Relaxed crystal structures

Au2CdBi (P-6m2), relaxed in r2SCAN:
{"group": "P-6m2", "cell": {"a": 4.394, "c": 5.644}, "sites": [["Au", "2g", 0, 0, 0.2421], ["Cd", "1c", "1/3", "2/3", 0], ["Bi", "1f", "2/3", "1/3", 0.5]]}

LaAu2Bi (P63/mmc), relaxed in r2SCAN:
{"group": "P6_3/mmc", "cell": {"a": 4.934, "c": 9.631}, "sites": [["La", "2c", "1/3", "2/3", 0.25], ["Bi", "2a", 0, 0, 0], ["Au", "4f", "1/3", "2/3", 0.605]]}

LuAu2Sn (Fm-3m), relaxed in r2SCAN:
{"group": "Fm-3m", "cell": {"a": 6.916}, "sites": [["Lu", "4a", 0, 0, 0], ["Sn", "4b", 0.5, 0.5, 0.5], ["Au", "8c", 0.25, 0.25, 0.25]]}

Au2InBi (P-6m2), relaxed in r2SCAN:
{"group": "P-6m2", "cell": {"a": 4.446, "c": 5.628}, "sites": [["Au", "2g", 0, 0, 0.2435], ["In", "1c", "1/3", "2/3", 0], ["Bi", "1f", "2/3", "1/3", 0.5]]}

Au2SnBi (P-6m2), relaxed in r2SCAN:
{"group": "P-6m2", "cell": {"a": 4.489, "c": 5.616}, "sites": [["Au", "2g", 0, 0, 0.2447], ["Sn", "1c", "1/3", "2/3", 0], ["Bi", "1f", "2/3", "1/3", 0.5]]}

CeAu2Sn (Fm-3m), relaxed in r2SCAN:
{"group": "Fm-3m", "cell": {"a": 7.145}, "sites": [["Ce", "4a", 0, 0, 0], ["Sn", "4b", 0.5, 0.5, 0.5], ["Au", "8c", 0.25, 0.25, 0.25]]}
